Relaxed crystal structures

Ba3CeSe7 (Imm2), relaxed in r2SCAN+rVV10:
{"group": "Imm2", "cell": {"a": 5.787, "b": 12.41, "c": 9.485}, "sites": [["Ba", "2a", 0, 0, 0], ["Ba", "4d", 0, 0.2597, 0.2908], ["Ce", "2b", 0, 0.5, 0.9086], ["Se", "2a", 0, 0, 0.3542], ["Se", "4c", 0.2952, 0, 0.6972], ["Se", "4d", 0, 0.2683, 0.9463], ["Se", "4d", 0, 0.4044, 0.6144]]}

BaGa2SnSe6 (P1), relaxed in r2SCAN+rVV10:
{"group": "P1", "cell": {"a": 6.568, "b": 6.621, "c": 6.717, "alpha": 98.67, "beta": 102.15, "gamma": 99.06}, "sites": [["Ba", "1a", 0, 0, 0], ["Sn", "1a", 0.1899, 0.4507, 0.5837], ["Ga", "1a", 0.6089, 0.1543, 0.4289], ["Ga", "1a", 0.4758, 0.5885, 0.1695], ["Se", "1a", 0.4289, 0.7437, 0.8612], ["Se", "1a", 0.8559, 0.393, 0.7188], ["Se", "1a", 0.7512, 0.843, 0.4074], ["Se", "1a", 0.5519, 0.248, 0.0953], ["Se", "1a", 0.1205, 0.5423, 0.2254], ["Se", "1a", 0.273, 0.0894, 0.5216]]}

BaHgGe2Se6 (P1), relaxed in r2SCAN+rVV10:
{"group": "P1", "cell": {"a": 6.569, "b": 6.478, "c": 6.841, "alpha": 95.48, "beta": 103.21, "gamma": 100.27}, "sites": [["Ba", "1a", 0, 0, 0], ["Hg", "1a", 0.1849, 0.4693, 0.5985], ["Ge", "1a", 0.5796, 0.1697, 0.452], ["Ge", "1a", 0.4407, 0.6169, 0.1672], ["Se", "1a", 0.4314, 0.7763, 0.8725], ["Se", "1a", 0.8245, 0.3821, 0.7287], ["Se", "1a", 0.7238, 0.8559, 0.4142], ["Se", "1a", 0.5503, 0.286, 0.1246], ["Se", "1a", 0.0943, 0.5465, 0.2095], ["Se", "1a", 0.2402, 0.0787, 0.5045]]}

Ba2HfTiSe6 (Cm), relaxed in r2SCAN+rVV10:
{"group": "Cm", "cell": {"a": 12.268, "b": 7.101, "c": 6.313, "beta": 98.92}, "sites": [["Ba", "2a", 0.338, 0, 0.755], ["Ba", "2a", 0.6658, 0, 0.231], ["Ti", "2a", 0.0107, 0, 1.0089], ["Hf", "2a", 0.9949, 0, 0.5035], ["Se", "2a", 0.1729, 0, 0.2917], ["Se", "2a", 0.8272, 0, 0.7012], ["Se", "4b", 0.9151, 0.2519, 0.2058], ["Se", "4b", 0.0878, 0.2521, 0.7767]]}

Ba2RhTaSe6 (P-3m1), relaxed in r2SCAN:
{"group": "P-3m1", "cell": {"a": 7.109, "c": 6.044}, "sites": [["Ba", "2d", "1/3", "2/3", 0.7268], ["Ta", "1a", 0, 0, 0], ["Rh", "1b", 0, 0, 0.5], ["Se", "6i", 0.1664, 0.3328, 0.2573]]}

Ba2TaIrSe6 (P-3m1), relaxed in r2SCAN:
{"group": "P-3m1", "cell": {"a": 7.117, "c": 6.053}, "sites": [["Ba", "2d", "1/3", "2/3", 0.7247], ["Ta", "1a", 0, 0, 0], ["Ir", "1b", 0, 0, 0.5], ["Se", "6i", 0.1663, 0.3326, 0.2577]]}

Ba2CoTaSe6 (P-3m1), relaxed in r2SCAN:
{"group": "P-3m1", "cell": {"a": 7.08, "c": 5.912}, "sites": [["Ba", "2d", "1/3", "2/3", 0.7377], ["Ta", "1a", 0, 0, 0], ["Co", "1b", 0, 0, 0.5], ["Se", "6i", 0.1644, 0.3288, 0.2666]]}

Ba2CoTaSe6 (P-3m1), relaxed in r2SCAN+rVV10:
{"group": "P-3m1", "cell": {"a": 7.024, "c": 5.865}, "sites": [["Ba", "2d", "1/3", "2/3", 0.7438], ["Ta", "1a", 0, 0, 0], ["Co", "1b", 0, 0, 0.5], ["Se", "6i", 0.1658, 0.3316, 0.2673]]}

Ba2NbRhSe6 (P-3m1), relaxed in r2SCAN:
{"group": "P-3m1", "cell": {"a": 7.103, "c": 6.043}, "sites": [["Ba", "2d", "1/3", "2/3", 0.7276], ["Nb", "1a", 0, 0, 0], ["Rh", "1b", 0, 0, 0.5], ["Se", "6i", 0.1669, 0.3338, 0.2593]]}

Ba2RhTaSe6 (P-3m1), relaxed in r2SCAN+rVV10:
{"group": "P-3m1", "cell": {"a": 7.053, "c": 5.995}, "sites": [["Ba", "2d", "1/3", "2/3", 0.7322], ["Ta", "1a", 0, 0, 0], ["Rh", "1b", 0, 0, 0.5], ["Se", "6i", 0.1679, 0.3358, 0.2577]]}

Ba2CoTaSe6 (Pnnm), relaxed in r2SCAN+rVV10:
{"group": "Pnnm", "cell": {"a": 5.87, "b": 12.083, "c": 7.023}, "sites": [["Ba", "4g", 0.7525, 0.3338, 0], ["Ta", "2a", 0, 0, 0], ["Co", "2d", 0.5, 0, 0], ["Se", "4g", 0.2693, 0.1667, 0], ["Se", "8h", 0.2679, 0.9164, 0.2485]]}

Ba2CoTaSe6 (C2/m), relaxed in r2SCAN+rVV10:
{"group": "C2/m", "cell": {"a": 12.124, "b": 7.041, "c": 5.902, "beta": 94.27}, "sites": [["Ba", "4i", 0.3315, 0, 0.7553], ["Co", "2a", 0, 0, 0], ["Ta", "2c", 0, 0, 0.5], ["Se", "4i", 0.1671, 0, 0.2579], ["Se", "8j", 0.9174, 0.2472, 0.2207]]}
